Relaxed point defects in RbTmW2O8 (C2/c)

Each is one defect in a periodic cell, named by the atoms that it adds and removes. Nearby atoms may have rearranged, and its site needn't be the most stable one. Unless it was free, the lattice is the bulk crystal's, which may come from another functional.

Rb in place of one O atom (O63Rb9Tm8W16, charge +3), loosely relaxed in r2SCAN:
96
Lattice="-10.6431 0 0.0013 -0.8771 0 -11.4165 4.883 -10.3351 -5.7089" pbc="T T T"
O 1.821 -9.594 -16.708
O -0.841 -9.513 -15.971
Tm -2.462 -7.994 -15.678
W -5.794 -10.234 -15.599
W 0.695 -10.314 -15.524
O -4.162 -9.538 -15.437
O -0.325 -6.864 -15.064
O -3.526 -6.343 -14.523
O -6.801 -9.367 -14.419
O 1.222 -9.161 -14.009
O -6.184 -5.848 -13.951
O -1.975 -8.662 -13.512
O 1.859 -6.042 -13.172
W -2.986 -5.162 -13.047
Rb -0.018 -3.661 -13.043
W 2.623 -10.264 -12.921
Tm 0.187 -7.481 -12.899
Rb -4.931 -8.258 -12.771
W -7.295 -5.124 -12.76
W -1.795 -10.27 -12.642
O -1.449 -5.996 -12.632
O -2.783 -3.521 -12.201
O 2.792 -8.748 -11.983
O -4.039 -5.898 -11.817
Rb -9.058 -1.733 -11.744
O -0.42 -9.164 -11.566
O -5.907 -3.988 -11.627
O -6.693 -6.276 -11.266
O -8.586 -4.387 -11.088
O -1.162 -1.138 -11.122
O -3.161 -9.581 -11.023
O 0.665 -6.701 -10.804
O -4.358 -1.629 -10.631
O -0.525 -4.182 -10.32
O -5.78 -9.572 -10.241
W -5.333 -5.208 -10.164
Rb -2.183 -7.083 -10.09
Tm -2.256 -2.835 -10.01
Tm -7.27 -7.929 -9.925
W 0.931 -5.163 -9.908
O 1.724 -9.427 -9.671
O -3.817 -4.361 -9.736
Rb -7.051 -2.082 -9.627
O -5.192 -6.863 -9.346
O -10.325 -1.5 -9.134
O -0.786 -9.299 -8.986
O -6.39 -4.493 -8.916
O 2.305 -6.298 -8.806
O -2.822 -1.075 -8.715
O -3.635 -9.136 -8.381
O -9.077 -3.993 -8.411
O -0.377 -5.869 -8.29
O -5.507 -0.659 -8.07
O -1.799 -3.577 -7.936
O -6.739 -8.719 -7.772
W -1.883 -9.946 -7.736
O -2.992 -6.103 -7.505
O -8.163 -0.826 -7.393
W -7.761 -5.128 -7.306
Tm -4.659 -7.501 -7.155
Rb 0.98 -8.251 -7.084
W -1.519 -5.156 -7.106
Rb -4.592 -3.153 -7.143
Tm -9.752 -2.363 -7.084
O -6.27 -6.018 -6.866
O -0.811 -0.863 -6.777
O -7.603 -3.494 -6.461
O -2.091 -8.769 -6.397
O 1.773 -5.876 -6.123
O -0.153 -4.038 -6.001
O -3.415 -0.77 -5.994
O -5.194 -9.303 -5.865
O -0.928 -6.358 -5.618
O -2.846 -4.472 -5.416
O -6.12 -1.094 -5.414
O -4.246 -6.776 -5.064
O -9.208 -1.674 -4.911
O -5.453 -4.233 -4.624
W -4.505 -0.073 -4.574
W 0.392 -5.248 -4.532
Rb -7.092 -7.096 -4.298
Tm -7.136 -2.837 -4.307
Rb -1.591 -2.081 -4.261
W -3.98 -5.188 -4.238
O 1.884 -4.357 -4.054
W -9.126 -0.021 -4.124
O -4.498 -1.475 -3.452
O -0.778 -4.534 -3.387
O -7.687 -1.032 -2.967
O -3.397 -4.02 -2.72
O -10.357 -0.811 -2.406
O -6.709 -3.518 -2.163
O -2.366 -0.849 -1.678
Tm -4.002 -2.353 -1.371
W -0.846 -0.021 -1.262
O -5.738 -0.8 -1.152

Rb in place of one O atom (O63Rb9Tm8W16, charge -1), loosely relaxed in r2SCAN:
96
Lattice="-10.6431 0 0.0013 -0.8771 0 -11.4165 4.883 -10.3351 -5.7089" pbc="T T T"
O -1.012 -9.467 -16.128
Tm -2.623 -8.102 -15.739
O -4.174 -9.573 -15.272
O -0.042 -6.823 -14.97
O 3.869 -9.731 -14.57
O -3.374 -6.384 -14.479
O 1.176 -9.196 -14.145
O -6.065 -5.802 -13.952
O -2.028 -8.685 -13.585
O 1.987 -5.974 -13.168
W 2.691 -10.299 -13.061
W -2.72 -5.303 -13.022
Rb -5.025 -8.287 -12.905
Rb 0.272 -3.24 -12.874
Tm 0.489 -7.591 -12.832
W -7.177 -5.062 -12.753
Tm -4.396 -2.59 -12.781
W -1.826 -10.265 -12.704
O -1.218 -6.129 -12.546
O 2.703 -8.641 -12.202
O -2.56 -3.61 -12.191
O -3.852 -5.939 -11.792
O -0.408 -9.215 -11.672
O -5.763 -3.962 -11.654
O -9.167 -1.26 -11.417
O -6.585 -6.221 -11.268
O -1.375 -1.054 -11.183
O -3.177 -9.529 -11.148
O -8.489 -4.399 -11.066
O 0.956 -6.813 -10.695
O -4.423 -1.639 -10.734
O -5.82 -9.539 -10.323
O -0.467 -4.379 -10.319
W -10.441 -0.227 -10.171
W -5.219 -5.129 -10.137
Tm 3.272 -7.959 -10.026
Rb -2.028 -7.223 -9.988
W -4.23 -10.254 -9.891
W 1.07 -5.185 -9.878
Tm -1.974 -2.763 -9.902
W -4.384 -0.058 -9.781
O 1.77 -9.479 -9.698
O -3.692 -4.283 -9.727
Rb -7.383 -2.126 -9.75
O -5.124 -6.748 -9.324
O -0.783 -9.525 -9.068
O 0.062 -1.825 -9.144
O -6.29 -4.39 -8.914
O 2.443 -6.267 -8.742
O -2.92 -1.168 -8.702
O -3.856 -8.893 -8.566
O -9.015 -4.022 -8.374
O -5.619 -0.678 -8.271
O -0.274 -5.877 -8.206
O -6.855 -8.506 -7.778
O -1.649 -3.572 -7.817
O -2.88 -6.079 -7.445
O -8.183 -0.912 -7.386
Rb 0.791 -8.179 -7.214
Tm -4.638 -7.353 -7.188
W -7.687 -5.096 -7.23
Rb -4.512 -3.041 -7.121
Tm -9.846 -2.333 -7.102
W -3.751 -10.188 -6.958
W -1.394 -5.162 -7
W 3.688 -10.068 -6.814
O -6.131 -5.854 -6.783
O -0.778 -0.877 -6.696
O -7.567 -3.487 -6.385
O -2.57 -8.924 -6.34
O -3.362 -0.697 -6.074
O 1.899 -5.923 -6.048
O -5.239 -9.133 -5.901
O -0.029 -4.064 -5.908
O -0.827 -6.364 -5.507
O -6.12 -1.133 -5.48
O 2.483 -9.558 -5.414
O -2.748 -4.446 -5.387
O -4.093 -6.772 -5.007
O -9.193 -1.63 -4.885
O -5.35 -4.197 -4.588
W -4.605 -0.069 -4.46
W 0.563 -5.258 -4.406
Rb -1.524 -1.996 -4.276
Rb -6.929 -7.286 -4.238
W -3.89 -5.159 -4.202
Tm -7.091 -2.693 -4.24
O -8.618 -4.3 -3.987
O -4.471 -1.611 -3.445
O -0.563 -4.527 -3.215
O -7.904 -0.926 -2.818
O -3.148 -4.117 -2.734
O -10.308 -0.497 -2.162
O -6.569 -3.449 -2.141
O -2.396 -0.858 -1.843
Rb -5.717 -0.719 -1.137

Rb in place of one O atom (O63Rb9Tm8W16, charge +2, atomic moments summing to 0.9 μB), loosely relaxed in r2SCAN:
96
Lattice="-10.6431 0 0.0013 -0.8771 0 -11.4165 4.883 -10.3351 -5.7089" pbc="T T T"
O -0.825 -9.503 -15.995
Tm -2.435 -8 -15.666
W -5.774 -10.23 -15.596
W 0.707 -10.31 -15.525
O -4.147 -9.517 -15.422
O -0.318 -6.851 -15.065
O -3.532 -6.35 -14.526
O -6.787 -9.37 -14.426
O 1.212 -9.153 -14.047
O -6.192 -5.854 -13.949
O -1.945 -8.66 -13.514
O 1.851 -6.045 -13.166
W -2.993 -5.169 -13.045
Rb -0.013 -3.713 -13.033
W 2.634 -10.263 -12.9
Tm 0.182 -7.52 -12.894
Rb -4.928 -8.271 -12.765
W -7.303 -5.129 -12.756
W -1.763 -10.291 -12.647
O -1.461 -6.013 -12.639
O -2.778 -3.532 -12.203
O 2.779 -8.703 -12.022
O -4.047 -5.904 -11.813
Rb -9.096 -1.725 -11.781
O -0.406 -9.189 -11.584
O -5.91 -3.988 -11.632
O -6.703 -6.271 -11.258
O -8.591 -4.377 -11.085
O -1.17 -1.139 -11.117
O -3.161 -9.576 -11.024
O 0.643 -6.681 -10.807
O -4.34 -1.637 -10.639
O -0.529 -4.167 -10.309
O -5.771 -9.562 -10.231
W -5.344 -5.205 -10.159
Rb -2.178 -7.095 -10.09
Tm -2.276 -2.821 -10.01
Tm -7.3 -7.956 -9.932
W 0.926 -5.154 -9.902
O -3.823 -4.363 -9.737
Rb -7.074 -2.064 -9.664
O 1.737 -9.388 -9.637
O -5.196 -6.853 -9.339
O -10.286 -1.501 -9.156
O -0.778 -9.298 -8.953
O -6.394 -4.472 -8.914
O 2.303 -6.287 -8.81
O -2.813 -1.066 -8.72
O -3.629 -9.129 -8.376
O -9.082 -3.986 -8.402
O -0.381 -5.866 -8.288
O -5.504 -0.673 -8.117
O -1.819 -3.584 -7.939
O -6.724 -8.719 -7.757
W -1.875 -9.939 -7.712
O -2.995 -6.11 -7.502
O -8.155 -0.82 -7.4
W -7.764 -5.118 -7.307
Tm -4.667 -7.508 -7.156
Rb 0.994 -8.245 -7.087
W -1.526 -5.155 -7.103
Rb -4.59 -3.128 -7.133
Tm -9.749 -2.333 -7.076
O -6.274 -6.016 -6.871
O -0.782 -0.889 -6.774
O -7.598 -3.496 -6.454
O -2.089 -8.752 -6.382
O 1.771 -5.87 -6.122
O -0.158 -4.033 -6.005
O -3.386 -0.753 -5.97
O -5.162 -9.321 -5.871
O -0.927 -6.353 -5.615
O -6.144 -1.13 -5.465
O -2.852 -4.478 -5.416
O 2.71 -9.599 -5.315
O -4.271 -6.776 -5.065
O -9.2 -1.671 -4.902
O -5.459 -4.242 -4.622
W 0.392 -5.237 -4.535
W -4.493 -0.1 -4.537
Rb -7.103 -7.102 -4.294
Tm -7.116 -2.811 -4.304
Rb -1.591 -2.064 -4.263
W -3.987 -5.194 -4.236
O 1.882 -4.342 -4.059
W -9.114 -0.013 -4.12
O -4.57 -1.548 -3.453
O -0.785 -4.529 -3.39
O -7.674 -1.02 -2.974
O -3.403 -4.031 -2.715
O -10.352 -0.816 -2.393
O -6.728 -3.525 -2.157
O -2.363 -0.863 -1.694
Tm -4.017 -2.344 -1.383
W -0.852 -0.028 -1.253
O -5.752 -0.809 -1.112

Rb in place of one Tm atom (O64Rb9Tm7W16, charge -2), loosely relaxed in r2SCAN:
96
Lattice="-10.6431 0 0.0013 -0.8771 0 -11.4165 4.883 -10.3351 -5.7089" pbc="T T T"
O -0.894 -9.515 -15.997
Tm -2.48 -7.969 -15.7
O -4.137 -9.484 -15.43
O -6.714 -9.643 -14.626
O -3.351 -6.276 -14.469
O 1.367 -9.319 -14.212
O -6.006 -5.922 -13.922
O -2.191 -8.786 -13.571
O -8.601 -5.621 -13.3
W -2.896 -5.075 -12.961
Rb -4.977 -8.318 -12.848
Rb 0.342 -7.452 -12.849
Rb 0.343 -3.179 -12.849
W -7.059 -5.075 -12.737
O -1.355 -5.62 -12.396
O -2.864 -3.41 -12.155
O 2.879 -8.785 -12.127
O -3.951 -5.921 -11.775
O -9.206 -0.764 -11.779
O -0.678 -9.32 -11.487
O -5.759 -3.99 -11.52
O -6.604 -6.274 -11.228
O -1.263 -1.157 -11.24
O -3.241 -9.645 -11.071
O -8.454 -4.384 -11.021
O -4.431 -1.675 -10.709
O 1.016 -6.818 -10.449
O -5.818 -9.484 -10.267
O -0.427 -4.289 -10.284
Rb -2.051 -7.215 -10.077
W -5.231 -5.202 -10.07
W -10.516 -0.051 -10.127
Tm 3.169 -7.968 -9.999
Tm -2.133 -2.848 -10.039
Rb -7.378 -2.016 -9.977
W -4.243 -0.049 -9.895
W 1.097 -5.144 -9.824
O 1.582 -9.512 -9.702
O -3.69 -4.386 -9.666
O -5.09 -6.836 -9.263
O -10.306 -1.654 -9.292
O -1.013 -9.617 -8.858
O -6.278 -4.41 -8.853
O -2.91 -1.242 -8.776
O 2.512 -6.254 -8.693
O -3.713 -9.217 -8.37
O -8.985 -4.022 -8.318
O -0.298 -5.898 -8.225
O -5.593 -0.707 -8.193
O 3.742 -8.711 -7.872
O -1.618 -3.535 -7.914
O -2.946 -6.052 -7.526
O -8.222 -0.956 -7.422
W -2.34 -10.323 -7.255
W -2.333 -0.01 -7.273
W -7.625 -5.151 -7.192
Rb 0.783 -8.272 -7.141
Tm -4.54 -7.547 -7.14
W -1.455 -5.152 -7.089
Rb -4.539 -3.092 -7.14
Tm -9.859 -2.36 -7.139
W 3.906 -10.323 -7.027
W -6.743 -0.011 -7.007
O -0.854 -0.956 -6.859
O -6.134 -6.052 -6.755
O -2.176 -8.712 -6.41
O -7.465 -3.534 -6.366
O 1.861 -5.897 -6.058
O -3.482 -0.706 -6.087
O -0.094 -4.022 -5.963
O -5.366 -9.217 -5.911
O -0.948 -6.255 -5.589
O -6.168 -1.242 -5.503
O 2.578 -9.617 -5.424
O -2.801 -4.411 -5.427
O -3.989 -6.835 -5.02
O -9.415 -1.655 -4.986
O -5.389 -4.385 -4.616
W 0.467 -5.144 -4.459
W -4.834 -0.048 -4.384
Rb -1.701 -2.017 -4.303
Rb -7.028 -7.216 -4.206
W -3.849 -5.202 -4.21
Tm -6.947 -2.848 -4.242
W -9.206 -0.051 -4.152
O -8.651 -4.291 -3.997
O 0.548 -6.82 -3.836
O -4.643 -1.674 -3.572
O -0.624 -4.385 -3.26
O -7.815 -1.157 -3.04
O -3.32 -3.992 -2.76
O 0.127 -0.765 -2.501
O -6.215 -3.41 -2.126
O -2.485 -0.837 -1.777
Tm -4.1 -2.361 -1.432
O -5.715 -0.839 -1.087

Rb in place of one Tm atom (O64Rb9Tm7W16, charge -1, atomic moments summing to 0.9 μB), loosely relaxed in r2SCAN:
96
Lattice="-10.6431 0 0.0013 -0.8771 0 -11.4165 4.883 -10.3351 -5.7089" pbc="T T T"
O -0.891 -9.495 -15.999
Tm -2.494 -7.97 -15.698
O -4.138 -9.493 -15.421
O -6.724 -9.648 -14.631
O -3.353 -6.28 -14.469
O 1.339 -9.3 -14.186
O -5.994 -5.936 -13.954
O -2.183 -8.784 -13.566
O -8.585 -5.606 -13.282
W 2.538 -10.328 -12.979
W -2.916 -5.079 -12.957
Rb -4.965 -8.334 -12.857
Rb 0.335 -3.157 -12.874
Rb 0.379 -7.417 -12.784
W -7.021 -5.076 -12.765
O -1.376 -5.639 -12.394
O -2.871 -3.414 -12.15
O 2.883 -8.77 -12.125
O -3.977 -5.917 -11.765
O -9.198 -0.765 -11.774
O -0.665 -9.322 -11.497
O -5.781 -3.987 -11.517
O -6.623 -6.277 -11.241
O -1.259 -1.163 -11.239
O -3.222 -9.66 -11.063
O -8.507 -4.364 -11.01
O -4.427 -1.665 -10.698
O -5.799 -9.528 -10.286
O 1.014 -6.83 -10.329
O -0.462 -4.246 -10.296
Rb -2.08 -7.235 -10.062
W -5.249 -5.229 -10.087
W -10.516 -0.059 -10.122
Tm 3.264 -8.026 -10.011
Tm -2.213 -2.809 -10.047
Rb -7.363 -1.999 -9.978
W -4.248 -0.028 -9.888
W 1.054 -5.023 -9.78
O 1.584 -9.487 -9.709
O -3.732 -4.387 -9.661
O -5.108 -6.865 -9.282
O -10.305 -1.663 -9.285
O -1.017 -9.63 -8.864
O -6.334 -4.465 -8.863
O 2.446 -6.298 -8.768
O -2.918 -1.219 -8.769
O -3.701 -9.227 -8.374
O -8.99 -3.991 -8.316
O -0.3 -5.855 -8.241
O -5.591 -0.706 -8.2
O 3.76 -8.71 -7.872
O -1.665 -3.536 -7.924
O -2.944 -6.064 -7.523
O -8.21 -0.969 -7.411
W -2.332 -10.323 -7.249
W -7.608 -5.162 -7.212
Rb 0.774 -8.28 -7.146
Tm -4.52 -7.575 -7.137
W -1.47 -5.136 -7.083
Rb -4.546 -3.093 -7.147
Tm -9.887 -2.311 -7.117
W 3.914 -10.322 -7.023
W -6.73 -0.007 -7.008
O -6.15 -6.095 -6.783
O -0.859 -0.933 -6.849
O -2.185 -8.709 -6.41
O -7.41 -3.583 -6.374
O 1.861 -5.897 -6.097
O -3.479 -0.7 -6.08
O -0.093 -4.016 -5.98
O -5.359 -9.223 -5.907
O -0.929 -6.261 -5.591
O -6.157 -1.247 -5.499
O 2.589 -9.615 -5.414
O -2.787 -4.418 -5.436
O -3.98 -6.84 -5.025
O -9.382 -1.681 -4.983
O -5.377 -4.389 -4.629
W 0.467 -5.141 -4.46
W -4.822 -0.047 -4.385
Rb -1.698 -2.021 -4.3
Rb -7.034 -7.219 -4.213
W -3.839 -5.209 -4.218
Tm -6.924 -2.845 -4.228
W -9.179 -0.078 -4.148
O -8.641 -4.29 -4.033
O 0.585 -6.81 -3.815
O -4.622 -1.669 -3.569
O -0.619 -4.387 -3.259
O -7.81 -1.172 -3.027
O -3.319 -3.993 -2.762
O 0.133 -0.762 -2.501
O -6.202 -3.407 -2.141
O -2.482 -0.831 -1.769
Tm -4.093 -2.348 -1.432
O -5.703 -0.832 -1.084

Tm in place of one O atom (O63Rb8Tm9W16, charge +1), loosely relaxed in r2SCAN:
96
Lattice="-10.6431 0 0.0013 -0.8771 0 -11.4165 4.883 -10.3351 -5.7089" pbc="T T T"
O -0.849 -9.483 -16.008
W -5.552 -10.331 -15.607
Tm -2.379 -7.951 -15.618
O -4.038 -9.462 -15.299
O -0.26 -6.814 -15.022
O 3.794 -9.538 -14.541
O -3.464 -6.328 -14.501
O 1.165 -9.206 -14.068
O -6.149 -5.884 -13.934
O -1.906 -8.665 -13.518
O 1.891 -6.032 -13.145
W 2.644 -10.274 -12.977
W -2.913 -5.169 -13.002
Tm 0.248 -7.545 -12.875
Rb 0.189 -3.71 -12.873
Rb -4.958 -8.266 -12.81
W -1.778 -10.323 -12.713
W -7.24 -5.144 -12.732
O -1.37 -6.012 -12.597
O -2.696 -3.552 -12.163
O 2.776 -8.705 -12.082
O -3.974 -5.92 -11.786
O -0.409 -9.229 -11.641
O -5.863 -4.029 -11.617
O -6.657 -6.287 -11.232
O -1.171 -1.181 -11.204
O -3.12 -9.579 -11.049
O -8.563 -4.413 -11.046
O 0.742 -6.754 -10.743
O -4.372 -1.69 -10.652
O -5.707 -9.425 -10.304
O -0.52 -4.266 -10.278
W -5.314 -5.184 -10.111
Tm 3.313 -7.97 -9.954
Rb -2.134 -7.15 -10.038
Tm -2.218 -2.825 -10.01
Rb -7.399 -2.037 -9.956
W -4.224 -10.319 -9.862
W 0.971 -5.189 -9.859
W -4.258 -0.049 -9.825
O 1.699 -9.445 -9.654
O -3.78 -4.362 -9.703
O -5.167 -6.816 -9.281
O -10.221 -1.623 -9.175
O -0.966 -9.56 -9.134
O -6.382 -4.4 -8.912
O 2.363 -6.294 -8.764
O -2.875 -1.128 -8.722
O -9.076 -4.026 -8.363
O -3.685 -9.226 -8.281
O -0.352 -5.903 -8.233
O -5.602 -0.748 -8.245
O -1.737 -3.586 -7.91
O -6.776 -8.615 -7.731
O -2.966 -6.1 -7.468
W -1.801 -9.954 -7.419
O -8.194 -0.815 -7.416
W -7.725 -5.11 -7.263
Rb 0.92 -8.221 -7.158
Tm -4.653 -7.51 -7.131
W -1.49 -5.161 -7.061
Rb -4.558 -3.113 -7.136
Tm -9.752 -2.348 -7.064
W 3.815 -10.249 -6.9
O -6.209 -5.959 -6.834
O -0.795 -0.906 -6.796
O -7.594 -3.484 -6.422
O -2.065 -8.608 -6.278
O 1.829 -5.882 -6.073
O -0.115 -4.02 -5.952
O -3.401 -0.715 -6.025
O -5.148 -9.365 -5.88
O -0.865 -6.303 -5.558
O -6.113 -1.167 -5.554
O 2.622 -9.633 -5.354
O -2.816 -4.484 -5.393
O -4.249 -6.779 -5.027
O -9.229 -1.633 -4.939
O -5.413 -4.238 -4.586
W 0.453 -5.189 -4.475
W -4.598 -0.076 -4.512
Rb -7.062 -7.186 -4.272
Tm -7.058 -2.776 -4.278
Rb -1.652 -2.064 -4.287
W -3.947 -5.197 -4.205
O -8.691 -4.306 -4.007
O -4.585 -1.599 -3.521
O -0.679 -4.467 -3.292
O -7.728 -1.097 -2.955
O -3.35 -4.051 -2.683
O 0.057 -0.738 -2.576
O -6.621 -3.532 -2.123
O -2.483 -0.913 -1.706
Tm -4.044 -2.374 -1.404
Tm -9.07 -0.884 -1.19
O -5.669 -0.873 -0.969

Tm in place of one O atom (O63Rb8Tm9W16, charge +3), loosely relaxed in r2SCAN:
96
Lattice="-10.6431 0 0.0013 -0.8771 0 -11.4165 4.883 -10.3351 -5.7089" pbc="T T T"
O -0.91 -9.326 -16.158
Tm -2.663 -8.033 -15.709
W 0.564 -10.32 -15.58
O -4.229 -9.614 -15.32
O -0.021 -6.763 -14.946
O 3.76 -9.635 -14.641
O -3.355 -6.377 -14.445
O 1.069 -9.188 -14.109
O -6.034 -5.87 -13.939
O -2.065 -8.749 -13.571
O 2.011 -6.018 -13.138
W 2.455 -10.328 -12.999
W -2.734 -5.251 -12.99
Rb -5.025 -8.292 -12.876
Rb 0.302 -3.327 -12.851
Tm 0.428 -7.497 -12.803
Tm -4.591 -2.632 -12.834
W -1.843 -10.322 -12.705
W -7.132 -5.128 -12.735
O -1.223 -6.062 -12.507
O 2.647 -8.728 -12.174
O -2.642 -3.562 -12.161
O -3.849 -5.936 -11.783
O -5.746 -4.041 -11.629
O -0.485 -9.163 -11.54
O -9.379 -1.135 -11.54
O -6.555 -6.287 -11.232
O -1.372 -1.135 -11.202
O -3.195 -9.587 -11.087
O -4.962 -1.324 -11.064
O -8.453 -4.439 -11.04
O 1.024 -6.857 -10.651
O -5.857 -9.461 -10.372
O -0.418 -4.409 -10.309
W 0.115 -10.27 -10.052
W -5.206 -5.172 -10.105
W -4.358 -10.317 -9.956
Tm 3.219 -7.927 -10.024
Rb -2.085 -7.19 -9.976
W -10.628 -0.122 -10.039
Tm -1.945 -2.918 -9.934
Rb -7.466 -2.108 -9.864
W 1.122 -5.211 -9.844
O 1.725 -9.575 -9.734
O -3.697 -4.27 -9.724
O -5.058 -6.778 -9.271
O 0.091 -1.731 -9.187
O -6.281 -4.387 -8.913
O -3.083 -1.183 -8.899
O -0.738 -9.315 -8.785
O 2.505 -6.245 -8.713
O -3.834 -9.086 -8.445
O -8.997 -3.999 -8.353
O -5.656 -0.71 -8.251
O -0.243 -5.906 -8.201
O 3.809 -8.651 -7.784
O -1.593 -3.588 -7.833
O -2.851 -6.144 -7.427
O -8.213 -0.894 -7.382
Tm -4.629 -7.431 -7.156
W -7.588 -5.003 -7.231
Rb 1.157 -7.906 -7.118
Rb -4.493 -3.137 -7.141
Tm -9.92 -2.377 -7.102
W 3.926 -10.299 -7.006
W -1.372 -5.207 -7.001
O -0.947 -0.885 -6.864
Tm -0.396 -10.275 -6.831
O -6.094 -5.898 -6.784
O -7.414 -3.411 -6.39
O -2.149 -9.059 -6.342
O -3.512 -0.744 -6.085
O -5.181 -9.316 -5.96
O 1.971 -5.746 -6.02
O -0.058 -4.061 -5.896
O -0.778 -6.373 -5.501
O -2.731 -4.509 -5.394
O -6.079 -1.099 -5.405
O 2.585 -9.602 -5.326
O -3.977 -6.891 -4.996
O -9.454 -1.588 -5.03
O -5.298 -4.282 -4.581
W 0.571 -5.194 -4.382
Rb -6.953 -7.18 -4.266
Rb -1.658 -2.056 -4.32
W -3.83 -5.243 -4.201
Tm -6.928 -2.817 -4.222
O -8.62 -4.214 -3.967
O -0.576 -4.492 -3.202
O -4.751 -1.398 -3.103
O -7.885 -1.13 -3.034
O -3.155 -4.115 -2.766
O 0.161 -0.733 -2.47
O -6.478 -3.506 -2.111
O -2.51 -0.763 -1.739
W -8.038 -0.086 -1.479

Tm in place of one O atom (O63Rb8Tm9W16, charge +5), loosely relaxed in r2SCAN:
96
Lattice="-10.6431 0 0.0013 -0.8771 0 -11.4165 4.883 -10.3351 -5.7089" pbc="T T T"
O -0.835 -9.525 -15.943
O -3.995 -9.713 -15.719
W 0.726 -10.293 -15.556
Tm -2.355 -7.931 -15.557
O -0.325 -6.905 -15.01
O -6.656 -9.588 -14.634
O -3.428 -6.325 -14.494
O 1.253 -9.184 -14.066
O -6.147 -5.66 -13.983
O -2.076 -8.766 -13.451
O 1.943 -5.927 -13.218
W -2.826 -5.189 -13.017
Rb 0.193 -3.22 -12.965
W 2.655 -10.311 -12.942
Rb -4.945 -8.251 -12.894
Tm 0.357 -7.486 -12.884
W -7.258 -4.959 -12.796
Tm -4.526 -2.441 -12.715
O -1.327 -6.05 -12.595
O -2.656 -3.51 -12.181
O 2.81 -8.688 -12.147
O -3.941 -5.886 -11.819
O -0.337 -9.259 -11.658
O -5.848 -3.914 -11.684
O -9.413 -1.211 -11.513
O -6.654 -6.185 -11.372
O -8.586 -4.36 -11.16
O -1.325 -1.042 -11.144
O -3.228 -9.574 -10.885
O 0.779 -6.773 -10.824
O -4.278 -1.613 -10.666
O -5.859 -9.561 -10.36
O -0.575 -4.293 -10.413
W 0.437 -10.233 -10.203
W -5.294 -5.183 -10.211
Tm -7.257 -7.858 -10.081
W -10.602 -0.263 -10.053
Rb -2.109 -7.19 -10.037
W 0.929 -5.154 -10.016
Tm -2.204 -2.856 -9.972
Rb -7.313 -2.083 -9.867
O 1.856 -9.358 -9.657
O -3.798 -4.318 -9.748
O -5.149 -6.851 -9.387
O -0.774 -9.513 -9.102
O -10.442 -1.731 -9.106
O -6.397 -4.486 -9.011
O 2.335 -6.339 -8.879
O -2.838 -1.094 -8.715
O -9.153 -4.089 -8.492
O -0.364 -5.912 -8.29
O -3.275 -10.075 -8.241
O -5.603 -0.752 -8.071
O -1.613 -3.536 -7.885
O -6.747 -8.54 -7.767
O -2.989 -5.956 -7.54
W -7.81 -5.235 -7.431
O -8.234 -0.874 -7.276
Rb -4.504 -3.142 -7.216
Rb 0.724 -8.321 -7.142
Tm -4.661 -7.256 -7.071
W -1.444 -5.159 -7.092
Tm -9.818 -2.458 -7.131
W 3.974 -10.17 -7.007
W -6.703 -0.02 -6.9
O -6.232 -5.86 -6.837
O -0.738 -0.846 -6.78
O -7.716 -3.497 -6.709
W -2.875 -9.97 -6.337
O -2.46 -8.225 -6.217
O 1.809 -5.954 -6.182
O -4.933 -9.328 -6.114
O -3.346 -0.752 -6.018
O -0.059 -4.055 -5.922
O -0.843 -6.33 -5.583
O 2.677 -9.506 -5.351
O -2.727 -4.487 -5.397
O -6.236 -1.163 -5.208
O -4.307 -6.706 -4.971
Tm -7.16 -3.212 -4.775
O -5.297 -4.141 -4.7
O -9.101 -1.734 -4.679
W 0.428 -5.27 -4.459
Rb -1.604 -2.102 -4.285
Rb -7.016 -7.154 -4.247
W -3.877 -5.132 -4.207
W -9.277 -0.036 -4.115
O 2.01 -4.531 -4.032
O -4.361 -1.443 -3.359
O -0.623 -4.489 -3.263
Tm -6.382 -1.164 -2.815
O -3.233 -4.019 -2.712
O 0.15 -0.663 -2.501
O -6.668 -3.281 -2.299
O -2.384 -0.703 -1.732
O -6.134 -0.404 -0.875
